Relaxed structures from a DFT study of these cases:
- a 2-atom Ni cluster on TiN(111), with a full layer of NH in the places of the next N
- a single Ni adatom on TiN(111), with a full layer of NH in the places of the next N
- a 3-atom Ni cluster on TiN(111), with a full layer of NH in the places of the next N
- a 4-atom Ni cluster on TiN(111), with a full layer of NH in the places of the next N
- a 5-atom Ni cluster on TiN(111), with a full layer of NH in the places of the next N
- a 6-atom Ni cluster on TiN(111), with a full layer of NH in the places of the next N

They can include metastable forms and reference structures, such as a clean host or a free molecule. Learned potentials proposed many of the starting structures, and made any amorphous part.

A slab (H12N48Ni3O12Ti48, net moment 0.6 μB), relaxed in RPBE with the first 48 atoms held:
123
Lattice="10.3475 0 0 -5.1737 8.9612 0 0 0 28.9" pbc="T T F"
O 1.725 0 2
O 6.898 0 2
O -0.862 1.494 2
O 4.311 1.494 2
O 1.725 2.987 2
O 6.898 2.987 2
O -0.862 4.481 2
O 4.311 4.481 2
O -3.449 5.974 2
O 1.725 5.974 2
O -0.862 7.468 2
O 4.311 7.468 2
Ti 3.449 0 2.95
Ti 8.623 0 2.95
Ti 0.862 1.494 2.95
Ti 6.036 1.494 2.95
Ti -1.725 2.987 2.95
Ti 3.449 2.987 2.95
Ti 0.862 4.481 2.95
Ti 6.036 4.481 2.95
Ti -1.725 5.974 2.95
Ti 3.449 5.974 2.95
Ti -4.312 7.468 2.95
Ti 0.862 7.468 2.95
N 0 0 4.17
N 5.174 0 4.17
N 2.587 1.494 4.17
N 7.761 1.494 4.17
N 0 2.987 4.17
N 5.174 2.987 4.17
N -2.587 4.481 4.17
N 2.587 4.481 4.17
N 0 5.974 4.17
N 5.174 5.974 4.17
N -2.587 7.468 4.17
N 2.587 7.468 4.17
Ti 1.725 0 5.389
Ti 6.898 0 5.389
Ti -0.862 1.494 5.389
Ti 4.311 1.494 5.389
Ti 1.725 2.987 5.389
Ti 6.898 2.987 5.389
Ti -0.862 4.481 5.389
Ti 4.311 4.481 5.389
Ti -3.449 5.974 5.389
Ti 1.725 5.974 5.389
Ti -0.862 7.468 5.389
Ti 4.311 7.468 5.389
N 8.632 0.001 6.643
N 0.875 1.494 6.646
N 6.036 1.494 6.644
N -1.715 2.986 6.643
N 3.445 2.996 6.643
N 0.862 4.481 6.644
N 6.03 4.489 6.643
N -1.731 5.963 6.646
N 3.443 5.986 6.646
N -4.311 7.468 6.644
N 0.857 7.46 6.643
N -1.728 8.953 6.643
Ti 0.006 0.004 7.889
Ti 2.628 1.494 7.914
Ti 7.789 1.494 7.871
Ti 0.007 2.984 7.889
Ti 5.16 3.011 7.871
Ti 7.74 4.445 7.914
Ti 2.587 4.488 7.889
Ti -0.006 5.971 7.889
Ti 5.167 5.978 7.889
Ti -2.587 7.46 7.889
Ti 2.566 7.503 7.914
Ti -0.014 8.937 7.871
N 6.896 0.005 9.118
N -0.834 1.494 9.142
N 4.317 1.494 9.118
N 1.757 2.995 9.127
N 6.896 2.983 9.118
N -0.871 4.449 9.127
N 4.297 4.506 9.142
N 1.701 5.998 9.127
N 6.875 5.951 9.127
N -0.877 7.443 9.142
N 4.303 7.5 9.127
N -3.417 8.953 9.127
Ti 6.036 1.494 10.097
Ti 0.934 1.494 10.342
Ti -1.76 5.912 10.342
Ti 3.413 6.037 10.342
Ti 8.688 0.037 10.406
Ti -1.66 2.95 10.406
Ti 3.449 3.062 10.406
Ti 0.862 4.481 10.364
Ti 5.972 4.518 10.406
Ti 0.798 7.43 10.406
Ti -4.311 7.468 10.364
Ti -1.725 8.887 10.406
N 0.07 0 11.477
N 0.07 2.988 11.477
N 2.552 4.542 11.477
N -0.035 5.913 11.477
N 5.139 6.035 11.477
N -2.622 7.407 11.477
N 2.64 1.494 11.598
N 7.734 4.435 11.598
N 2.561 7.514 11.598
N 8.162 1.494 11.969
N 4.974 3.334 11.969
N -0.2 8.614 11.969
Ni 6.756 0.248 12.156
Ni 4.597 1.494 12.156
Ni 6.756 2.74 12.156
H 2.237 1.494 12.54
H 0.092 3.007 12.498
H 2.524 4.55 12.498
H -2.412 4.784 12.54
H -0.029 5.885 12.498
H 5.145 6.064 12.498
H 2.762 7.165 12.54
H -2.65 7.398 12.498
H -5.082 8.941 12.498
H 8.858 1.494 12.722
H 4.625 3.938 12.722
H -0.548 8.011 12.722

A slab (H12N48Ni3O12Ti48, net moment 2.5 μB), relaxed in RPBE with the first 48 atoms held:
123
Lattice="10.3475 0 0 -5.1737 8.9612 0 0 0 28.9" pbc="T T F"
O 1.725 0 2
O 6.898 0 2
O -0.862 1.494 2
O 4.311 1.494 2
O 1.725 2.987 2
O 6.898 2.987 2
O -0.862 4.481 2
O 4.311 4.481 2
O -3.449 5.974 2
O 1.725 5.974 2
O -0.862 7.468 2
O 4.311 7.468 2
Ti 3.449 0 2.95
Ti 8.623 0 2.95
Ti 0.862 1.494 2.95
Ti 6.036 1.494 2.95
Ti -1.725 2.987 2.95
Ti 3.449 2.987 2.95
Ti 0.862 4.481 2.95
Ti 6.036 4.481 2.95
Ti -1.725 5.974 2.95
Ti 3.449 5.974 2.95
Ti -4.312 7.468 2.95
Ti 0.862 7.468 2.95
N 0 0 4.17
N 5.174 0 4.17
N 2.587 1.494 4.17
N 7.761 1.494 4.17
N 0 2.987 4.17
N 5.174 2.987 4.17
N -2.587 4.481 4.17
N 2.587 4.481 4.17
N 0 5.974 4.17
N 5.174 5.974 4.17
N -2.587 7.468 4.17
N 2.587 7.468 4.17
Ti 1.725 0 5.389
Ti 6.898 0 5.389
Ti -0.862 1.494 5.389
Ti 4.311 1.494 5.389
Ti 1.725 2.987 5.389
Ti 6.898 2.987 5.389
Ti -0.862 4.481 5.389
Ti 4.311 4.481 5.389
Ti -3.449 5.974 5.389
Ti 1.725 5.974 5.389
Ti -0.862 7.468 5.389
Ti 4.311 7.468 5.389
N 0.866 1.489 6.63
N 6.033 1.493 6.64
N 3.449 2.99 6.637
N 8.618 2.988 6.63
N 0.862 4.48 6.639
N 6.025 4.488 6.644
N -1.722 5.976 6.637
N 3.444 5.979 6.648
N -4.311 7.465 6.64
N 0.869 7.466 6.648
N -1.713 8.956 6.644
N 3.448 8.959 6.646
Ti 2.592 1.493 7.862
Ti 7.741 1.507 7.874
Ti -0.008 2.973 7.861
Ti 5.169 2.982 7.873
Ti -2.59 4.485 7.862
Ti 2.587 4.477 7.882
Ti -0.004 5.973 7.882
Ti 5.153 5.996 7.913
Ti -2.589 7.461 7.873
Ti 2.59 7.473 7.925
Ti -5.152 8.951 7.874
Ti 0.029 8.954 7.913
N 6.905 0.003 9.149
N -0.857 1.503 9.087
N 4.333 1.49 9.121
N 1.725 2.972 9.102
N 6.875 2.998 9.122
N -0.875 4.474 9.102
N 4.292 4.493 9.132
N 1.722 5.97 9.139
N 6.884 5.991 9.121
N -0.841 7.457 9.132
N 4.311 7.475 9.149
N -3.429 8.946 9.122
Ti 8.68 0.099 10.256
Ti 0.894 1.508 10.329
Ti -1.728 3.022 10.329
Ti 0.845 4.45 10.336
Ti 6.024 4.482 10.336
Ti -1.718 8.952 10.336
Ti 6.06 1.492 10.43
Ti 3.467 2.969 10.365
Ti 3.395 5.948 10.441
Ti -1.75 5.981 10.365
Ti 0.867 7.407 10.441
Ti 6.023 7.488 10.43
N -0.007 2.974 11.449
N 0.041 0.043 11.546
N 2.602 1.48 11.455
N 7.777 1.55 11.546
N 5.172 2.997 11.476
N 2.566 4.384 11.462
N 7.741 4.486 11.455
N -0.073 5.907 11.461
N -2.577 7.472 11.476
N 5.183 0.001 11.579
N 5.17 5.983 11.579
N 2.297 6.966 11.978
Ni 4.079 7.577 12.291
Ni 1.935 8.815 12.292
H 0.203 0.531 12.433
H 8.118 1.935 12.433
H 4.725 0.02 12.494
H 2.575 1.487 12.475
H 0.016 3.015 12.469
H 5.19 2.981 12.496
H 2.545 4.333 12.48
H 7.761 4.467 12.475
H 5.415 5.595 12.493
H -0.107 5.865 12.48
H -2.601 7.479 12.496
H 1.94 6.349 12.707
Ni 3.241 8.604 14.287

A slab (H12N48Ni4O12Ti48, net moment 1.6 μB), relaxed in r2SCAN+rVV10 with the first 48 atoms held:
124
Lattice="10.3475 0 0 -5.1737 8.9612 0 0 0 28.9" pbc="T T F"
O 1.725 0 2
O 6.898 0 2
O -0.862 1.494 2
O 4.311 1.494 2
O 1.725 2.987 2
O 6.898 2.987 2
O -0.862 4.481 2
O 4.311 4.481 2
O -3.449 5.974 2
O 1.725 5.974 2
O -0.862 7.468 2
O 4.311 7.468 2
Ti 3.449 0 2.95
Ti 8.623 0 2.95
Ti 0.862 1.494 2.95
Ti 6.036 1.494 2.95
Ti -1.725 2.987 2.95
Ti 3.449 2.987 2.95
Ti 0.862 4.481 2.95
Ti 6.036 4.481 2.95
Ti -1.725 5.974 2.95
Ti 3.449 5.974 2.95
Ti -4.312 7.468 2.95
Ti 0.862 7.468 2.95
N 0 0 4.17
N 5.174 0 4.17
N 2.587 1.494 4.17
N 7.761 1.494 4.17
N 0 2.987 4.17
N 5.174 2.987 4.17
N -2.587 4.481 4.17
N 2.587 4.481 4.17
N 0 5.974 4.17
N 5.174 5.974 4.17
N -2.587 7.468 4.17
N 2.587 7.468 4.17
Ti 1.725 0 5.389
Ti 6.898 0 5.389
Ti -0.862 1.494 5.389
Ti 4.311 1.494 5.389
Ti 1.725 2.987 5.389
Ti 6.898 2.987 5.389
Ti -0.862 4.481 5.389
Ti 4.311 4.481 5.389
Ti -3.449 5.974 5.389
Ti 1.725 5.974 5.389
Ti -0.862 7.468 5.389
Ti 4.311 7.468 5.389
N 8.619 0.009 6.611
N 0.862 1.496 6.607
N 6.028 1.484 6.611
N -1.72 2.989 6.607
N 3.445 2.981 6.608
N 0.873 4.484 6.613
N 6.034 4.477 6.61
N -1.719 5.974 6.614
N 3.449 5.982 6.609
N -4.311 7.472 6.613
N 0.863 7.468 6.612
N -1.732 8.948 6.617
Ti 0 0.005 7.826
Ti 2.585 1.491 7.824
Ti 7.745 1.523 7.845
Ti 0 2.99 7.825
Ti 5.154 2.957 7.821
Ti -2.567 4.477 7.816
Ti 0.002 5.983 7.838
Ti 5.165 5.996 7.824
Ti 2.588 7.472 7.826
Ti -0.011 8.947 7.845
Ti 2.62 4.483 7.85
Ti -2.596 7.437 7.875
N 6.879 0.005 9.049
N -0.869 1.521 9.043
N 1.746 2.984 9.045
N 6.891 2.978 9.04
N 4.313 4.48 9.038
N -3.444 5.968 9.044
N 4.286 1.462 9.064
N -0.846 4.485 9.062
N 1.757 5.992 9.052
N -0.87 7.44 9.072
N 4.3 7.49 9.059
N -3.457 8.945 9.062
Ti 6.036 4.476 10.025
Ti 8.605 0.051 10.24
Ti 0.921 4.486 10.223
Ti 0.852 1.502 10.267
Ti 5.984 1.456 10.273
Ti 3.448 2.938 10.295
Ti -1.678 3.003 10.305
Ti -1.7 5.876 10.299
Ti 3.464 6.034 10.311
Ti 0.905 7.456 10.305
Ti 5.982 7.49 10.28
Ti -1.772 8.957 10.285
N -0.036 0.062 11.344
N 0.058 2.989 11.347
N 2.539 1.465 11.369
N 7.742 1.531 11.439
N 2.626 4.476 11.44
N 0.097 5.926 11.449
N 2.574 7.525 11.369
N 5.224 0.002 11.459
N -2.753 7.485 11.663
N 4.965 2.664 11.77
N -2.204 4.473 11.795
N 4.966 6.324 11.806
Ni 6.743 3.232 12.001
Ni 4.604 4.492 12.004
Ni 6.727 5.702 12.03
Ni -0.925 7.444 11.988
H 0.33 5.5 12.347
H 10.29 0.097 12.36
H 5.539 0.347 12.367
H 7.948 1.182 12.374
H 2.518 1.488 12.384
H 0.07 2.965 12.363
H 2.272 4.432 12.393
H 2.564 7.526 12.384
H -3.183 8.011 12.427
H 4.582 2.071 12.506
H 4.626 6.949 12.536
H -1.521 4.474 12.553

A slab (H12N48Ni4O12Ti48, net moment 3.6 μB), relaxed in r2SCAN+rVV10 with the first 48 atoms held:
124
Lattice="10.3475 0 0 -5.1737 8.9612 0 0 0 28.9" pbc="T T F"
O 1.725 0 2
O 6.898 0 2
O -0.862 1.494 2
O 4.311 1.494 2
O 1.725 2.987 2
O 6.898 2.987 2
O -0.862 4.481 2
O 4.311 4.481 2
O -3.449 5.974 2
O 1.725 5.974 2
O -0.862 7.468 2
O 4.311 7.468 2
Ti 3.449 0 2.95
Ti 8.623 0 2.95
Ti 0.862 1.494 2.95
Ti 6.036 1.494 2.95
Ti -1.725 2.987 2.95
Ti 3.449 2.987 2.95
Ti 0.862 4.481 2.95
Ti 6.036 4.481 2.95
Ti -1.725 5.974 2.95
Ti 3.449 5.974 2.95
Ti -4.312 7.468 2.95
Ti 0.862 7.468 2.95
N 0 0 4.17
N 5.174 0 4.17
N 2.587 1.494 4.17
N 7.761 1.494 4.17
N 0 2.987 4.17
N 5.174 2.987 4.17
N -2.587 4.481 4.17
N 2.587 4.481 4.17
N 0 5.974 4.17
N 5.174 5.974 4.17
N -2.587 7.468 4.17
N 2.587 7.468 4.17
Ti 1.725 0 5.389
Ti 6.898 0 5.389
Ti -0.862 1.494 5.389
Ti 4.311 1.494 5.389
Ti 1.725 2.987 5.389
Ti 6.898 2.987 5.389
Ti -0.862 4.481 5.389
Ti 4.311 4.481 5.389
Ti -3.449 5.974 5.389
Ti 1.725 5.974 5.389
Ti -0.862 7.468 5.389
Ti 4.311 7.468 5.389
N 8.626 0.003 6.608
N 0.876 1.494 6.613
N 6.036 1.494 6.612
N -1.722 2.985 6.608
N 3.45 2.991 6.608
N 0.862 4.481 6.607
N 6.032 4.482 6.608
N -1.731 5.963 6.613
N 3.442 5.986 6.613
N -4.311 7.468 6.607
N 0.859 7.466 6.608
N -1.724 8.957 6.608
Ti 7.79 1.494 7.831
Ti 0 2.99 7.819
Ti 5.159 3.012 7.831
Ti 2.584 4.48 7.819
Ti 0.002 5.973 7.819
Ti 5.176 5.976 7.819
Ti -2.589 7.468 7.819
Ti -0.014 8.937 7.831
Ti -5.173 8.959 7.819
Ti 2.624 1.494 7.856
Ti 7.742 4.448 7.856
Ti 2.568 7.5 7.856
N 6.898 0.001 9.041
N 4.312 1.494 9.041
N 1.75 2.995 9.047
N 6.898 2.987 9.041
N -0.868 4.455 9.047
N 1.705 5.992 9.047
N 6.879 5.957 9.047
N 4.306 7.494 9.047
N -3.424 8.954 9.047
N -0.829 1.494 9.061
N 4.295 4.509 9.061
N -0.879 7.439 9.061
Ti 6.036 1.494 10.034
Ti 0.906 1.494 10.249
Ti -1.747 5.936 10.249
Ti 3.427 6.013 10.249
Ti 8.655 0.034 10.317
Ti -1.692 2.954 10.317
Ti 3.462 3.032 10.317
Ti 0.863 4.481 10.269
Ti 5.991 4.492 10.317
Ti -4.312 7.468 10.269
Ti 0.817 7.456 10.317
Ti -1.712 8.917 10.317
N 0.064 2.991 11.346
N 2.551 4.534 11.346
N -0.029 5.917 11.346
N 5.145 6.032 11.346
N -2.623 7.414 11.346
N -5.11 8.957 11.346
N 2.625 1.494 11.448
N 7.742 4.448 11.448
N 2.568 7.501 11.448
N 8.184 1.494 11.764
N 4.962 3.354 11.764
N -0.211 8.595 11.763
Ni 6.759 0.242 12.064
Ni 4.591 1.494 12.064
Ni 6.759 2.746 12.064
H 2.202 1.494 12.373
H 0.062 3.017 12.361
H 2.532 4.522 12.361
H -2.394 4.814 12.373
H -0.006 5.907 12.361
H 5.168 6.043 12.361
H 2.78 7.135 12.373
H -2.642 7.429 12.361
H -5.111 8.935 12.361
H 8.866 1.494 12.519
H 4.621 3.945 12.519
H -0.552 8.005 12.519
Ni 6.036 1.493 13.962

A slab (H12N48Ni4O12Ti48), relaxed in RPBE with the first 48 atoms held:
124
Lattice="10.3475 0 0 -5.1737 8.9612 0 0 0 28.9" pbc="T T F"
O 1.725 0 2
O 6.898 0 2
O -0.862 1.494 2
O 4.311 1.494 2
O 1.725 2.987 2
O 6.898 2.987 2
O -0.862 4.481 2
O 4.311 4.481 2
O -3.449 5.974 2
O 1.725 5.974 2
O -0.862 7.468 2
O 4.311 7.468 2
Ti 3.449 0 2.95
Ti 8.623 0 2.95
Ti 0.862 1.494 2.95
Ti 6.036 1.494 2.95
Ti -1.725 2.987 2.95
Ti 3.449 2.987 2.95
Ti 0.862 4.481 2.95
Ti 6.036 4.481 2.95
Ti -1.725 5.974 2.95
Ti 3.449 5.974 2.95
Ti -4.312 7.468 2.95
Ti 0.862 7.468 2.95
N 0 0 4.17
N 5.174 0 4.17
N 2.587 1.494 4.17
N 7.761 1.494 4.17
N 0 2.987 4.17
N 5.174 2.987 4.17
N -2.587 4.481 4.17
N 2.587 4.481 4.17
N 0 5.974 4.17
N 5.174 5.974 4.17
N -2.587 7.468 4.17
N 2.587 7.468 4.17
Ti 1.725 0 5.389
Ti 6.898 0 5.389
Ti -0.862 1.494 5.389
Ti 4.311 1.494 5.389
Ti 1.725 2.987 5.389
Ti 6.898 2.987 5.389
Ti -0.862 4.481 5.389
Ti 4.311 4.481 5.389
Ti -3.449 5.974 5.389
Ti 1.725 5.974 5.389
Ti -0.862 7.468 5.389
Ti 4.311 7.468 5.389
N 8.62 0.009 6.647
N 0.862 1.497 6.644
N 6.028 1.481 6.645
N -1.717 2.988 6.64
N 3.443 2.98 6.642
N 0.874 4.485 6.647
N 6.033 4.476 6.643
N -1.715 5.975 6.649
N 3.448 5.985 6.645
N -4.312 7.476 6.648
N 0.864 7.469 6.649
N -1.732 8.95 6.651
Ti 0 0.008 7.891
Ti 2.585 1.489 7.887
Ti 7.744 1.528 7.902
Ti 0.002 2.995 7.888
Ti 5.153 2.952 7.874
Ti -2.568 4.479 7.864
Ti 2.625 4.486 7.911
Ti 0.008 5.982 7.896
Ti 5.169 5.997 7.877
Ti -2.596 7.435 7.933
Ti 2.589 7.477 7.891
Ti -0.014 8.945 7.907
N 6.874 0.009 9.128
N -0.871 1.524 9.118
N 4.285 1.46 9.143
N 1.752 2.986 9.123
N 6.89 2.983 9.114
N -0.841 4.485 9.14
N 4.319 4.482 9.115
N -3.444 5.968 9.121
N 1.761 5.994 9.131
N 4.301 7.492 9.14
N -3.457 8.939 9.144
N -0.871 7.436 9.154
Ti 6.04 4.48 10.1
Ti 8.6 0.059 10.331
Ti 0.938 4.484 10.317
Ti 3.4 -0.001 10.373
Ti 5.978 1.447 10.365
Ti 0.852 1.503 10.36
Ti 3.446 2.929 10.389
Ti -1.669 3.001 10.397
Ti -1.688 5.867 10.377
Ti 3.463 6.045 10.406
Ti 0.897 7.453 10.41
Ti 5.973 7.496 10.385
N 10.302 0.069 11.468
N 2.538 1.461 11.492
N 0.062 2.989 11.47
N 2.572 7.531 11.493
N 5.226 0.001 11.593
N 7.736 1.549 11.591
N 2.639 4.474 11.595
N 0.096 5.926 11.579
N -2.796 7.484 11.889
N 4.958 2.664 11.955
N -2.21 4.475 11.958
N 4.956 6.323 11.998
Ni 6.739 3.227 12.148
Ni 4.59 4.49 12.156
Ni 6.725 5.722 12.199
Ni -0.96 7.455 12.158
H 10.271 0.116 12.489
H 5.539 0.34 12.51
H 7.953 1.19 12.525
H 2.511 1.485 12.512
H 0.081 2.965 12.491
H 2.266 4.436 12.549
H 0.322 5.501 12.485
H 2.564 7.54 12.514
H -3.241 8.062 12.613
H 4.576 2.068 12.698
H -1.526 4.459 12.721
H 4.608 6.943 12.738

A slab (H12N48Ni4O12Ti48, net moment 2.4 μB), relaxed in RPBE with the first 48 atoms held:
124
Lattice="10.3475 0 0 -5.1737 8.9612 0 0 0 28.9" pbc="T T F"
O 1.725 0 2
O 6.898 0 2
O -0.862 1.494 2
O 4.311 1.494 2
O 1.725 2.987 2
O 6.898 2.987 2
O -0.862 4.481 2
O 4.311 4.481 2
O -3.449 5.974 2
O 1.725 5.974 2
O -0.862 7.468 2
O 4.311 7.468 2
Ti 3.449 0 2.95
Ti 8.623 0 2.95
Ti 0.862 1.494 2.95
Ti 6.036 1.494 2.95
Ti -1.725 2.987 2.95
Ti 3.449 2.987 2.95
Ti 0.862 4.481 2.95
Ti 6.036 4.481 2.95
Ti -1.725 5.974 2.95
Ti 3.449 5.974 2.95
Ti -4.312 7.468 2.95
Ti 0.862 7.468 2.95
N 0 0 4.17
N 5.174 0 4.17
N 2.587 1.494 4.17
N 7.761 1.494 4.17
N 0 2.987 4.17
N 5.174 2.987 4.17
N -2.587 4.481 4.17
N 2.587 4.481 4.17
N 0 5.974 4.17
N 5.174 5.974 4.17
N -2.587 7.468 4.17
N 2.587 7.468 4.17
Ti 1.725 0 5.389
Ti 6.898 0 5.389
Ti -0.862 1.494 5.389
Ti 4.311 1.494 5.389
Ti 1.725 2.987 5.389
Ti 6.898 2.987 5.389
Ti -0.862 4.481 5.389
Ti 4.311 4.481 5.389
Ti -3.449 5.974 5.389
Ti 1.725 5.974 5.389
Ti -0.862 7.468 5.389
Ti 4.311 7.468 5.389
N 8.627 0.003 6.64
N 0.875 1.494 6.645
N 6.036 1.494 6.641
N -1.72 2.985 6.64
N 3.449 2.992 6.64
N 0.862 4.481 6.641
N 6.032 4.483 6.64
N -1.731 5.963 6.645
N 3.443 5.986 6.645
N -4.312 7.468 6.641
N 0.858 7.465 6.64
N -1.724 8.956 6.64
Ti 2.626 1.494 7.91
Ti 7.787 1.494 7.881
Ti 0 2.988 7.875
Ti 5.161 3.01 7.881
Ti 7.741 4.447 7.91
Ti 2.586 4.48 7.875
Ti 0.001 5.974 7.875
Ti 5.175 5.975 7.875
Ti -2.588 7.468 7.875
Ti 2.567 7.502 7.91
Ti -0.013 8.938 7.881
Ti -5.174 8.96 7.875
N 6.896 0.004 9.116
N -0.835 1.494 9.136
N 4.316 1.494 9.116
N 1.754 2.994 9.118
N 6.896 2.983 9.116
N -0.871 4.452 9.118
N 4.298 4.505 9.136
N 1.704 5.996 9.118
N 6.878 5.952 9.118
N -0.876 7.444 9.136
N 4.303 7.496 9.118
N -3.42 8.955 9.118
Ti 6.036 1.494 10.125
Ti 0.913 1.494 10.334
Ti -1.75 5.93 10.334
Ti 3.424 6.018 10.334
Ti 8.659 0.037 10.417
Ti -1.689 2.951 10.417
Ti 3.463 3.036 10.417
Ti 0.862 4.481 10.355
Ti 5.987 4.494 10.417
Ti -4.312 7.468 10.355
Ti 0.813 7.455 10.417
Ti -1.711 8.912 10.417
N 0.069 2.992 11.463
N 2.548 4.538 11.463
N -0.03 5.912 11.463
N 5.143 6.036 11.463
N -2.626 7.41 11.463
N -5.105 8.956 11.463
N 2.615 1.494 11.576
N 7.747 4.457 11.576
N 2.573 7.492 11.576
N 8.194 1.494 11.929
N 4.957 3.362 11.929
N -0.217 8.586 11.929
Ni 6.767 0.228 12.212
Ni 4.574 1.494 12.213
Ni 6.767 2.76 12.213
H 2.206 1.494 12.513
H 0.086 3.014 12.483
H 2.522 4.543 12.483
H -2.396 4.811 12.513
H -0.021 5.886 12.483
H 5.153 6.062 12.483
H 2.777 7.138 12.513
H -2.653 7.405 12.483
H -5.088 8.936 12.483
H 8.879 1.494 12.69
H 4.615 3.955 12.689
H -0.559 7.993 12.689
Ni 6.036 1.493 14.15

A slab (H12N48Ni5O12Ti48, net moment 3.4 μB), relaxed in r2SCAN+rVV10 with the first 48 atoms held:
125
Lattice="10.3475 0 0 -5.1737 8.9612 0 0 0 28.9" pbc="T T F"
O 1.725 0 2
O 6.898 0 2
O -0.862 1.494 2
O 4.311 1.494 2
O 1.725 2.987 2
O 6.898 2.987 2
O -0.862 4.481 2
O 4.311 4.481 2
O -3.449 5.974 2
O 1.725 5.974 2
O -0.862 7.468 2
O 4.311 7.468 2
Ti 3.449 0 2.95
Ti 8.623 0 2.95
Ti 0.862 1.494 2.95
Ti 6.036 1.494 2.95
Ti -1.725 2.987 2.95
Ti 3.449 2.987 2.95
Ti 0.862 4.481 2.95
Ti 6.036 4.481 2.95
Ti -1.725 5.974 2.95
Ti 3.449 5.974 2.95
Ti -4.312 7.468 2.95
Ti 0.862 7.468 2.95
N 0 0 4.17
N 5.174 0 4.17
N 2.587 1.494 4.17
N 7.761 1.494 4.17
N 0 2.987 4.17
N 5.174 2.987 4.17
N -2.587 4.481 4.17
N 2.587 4.481 4.17
N 0 5.974 4.17
N 5.174 5.974 4.17
N -2.587 7.468 4.17
N 2.587 7.468 4.17
Ti 1.725 0 5.389
Ti 6.898 0 5.389
Ti -0.862 1.494 5.389
Ti 4.311 1.494 5.389
Ti 1.725 2.987 5.389
Ti 6.898 2.987 5.389
Ti -0.862 4.481 5.389
Ti 4.311 4.481 5.389
Ti -3.449 5.974 5.389
Ti 1.725 5.974 5.389
Ti -0.862 7.468 5.389
Ti 4.311 7.468 5.389
N 8.614 0.012 6.617
N 0.864 1.492 6.606
N 6.034 1.491 6.613
N 3.451 2.984 6.605
N 8.623 2.986 6.612
N 0.872 4.479 6.612
N 6.034 4.483 6.608
N -1.721 5.969 6.607
N 3.447 5.983 6.609
N -4.314 7.471 6.606
N 0.863 7.467 6.61
N -1.726 8.95 6.612
Ti 0.003 0.001 7.814
Ti 2.588 1.497 7.815
Ti -0.001 2.981 7.816
Ti 5.162 2.971 7.821
Ti -2.564 4.477 7.832
Ti 2.621 4.478 7.844
Ti -0.001 5.975 7.817
Ti 5.158 6.003 7.825
Ti -2.602 7.435 7.848
Ti 2.579 7.479 7.836
Ti 0.013 8.956 7.828
Ti 7.74 1.516 7.876
N 1.749 2.979 9.04
N 6.889 2.985 9.043
N 4.307 4.489 9.037
N 1.737 5.987 9.045
N 6.898 5.972 9.034
N -0.863 7.433 9.048
N -3.46 8.945 9.041
N 6.88 0.016 9.069
N 4.308 1.476 9.061
N 9.476 1.505 9.058
N -0.834 4.478 9.057
N 4.297 7.505 9.059
Ti 6.031 4.483 10.035
Ti 0.904 4.469 10.237
Ti -1.744 8.918 10.22
Ti 8.645 0.034 10.29
Ti 0.872 1.497 10.265
Ti 5.95 1.529 10.31
Ti -1.701 3.024 10.292
Ti 3.451 2.951 10.312
Ti -1.702 5.932 10.321
Ti 3.453 6.02 10.276
Ti 0.832 7.434 10.304
Ti 6.003 7.476 10.295
N 2.554 1.443 11.338
N 0.07 2.984 11.337
N 0.002 0.054 11.36
N 2.62 4.477 11.437
N 0.056 5.957 11.36
N -2.608 7.442 11.436
N -0.094 8.902 11.442
N 2.564 7.418 11.45
N 7.87 1.605 11.639
N 4.987 6.332 11.729
N 4.957 2.64 11.767
N -2.155 4.486 11.772
Ni 6.897 0.052 11.987
Ni 6.75 3.26 12.081
Ni 4.577 4.493 12.059
Ni 6.768 5.73 12.058
H -0.572 8.914 12.344
H 0.047 0.051 12.374
H 2.536 1.458 12.353
H 8.526 1.693 12.418
H 0.103 2.989 12.353
H 2.192 4.473 12.36
H 0.045 5.964 12.375
H 2.709 6.967 12.355
H -2.464 7.787 12.383
H 4.626 2.061 12.536
H -1.466 4.469 12.52
H 4.671 6.946 12.477
Ni 6.003 4.529 13.971
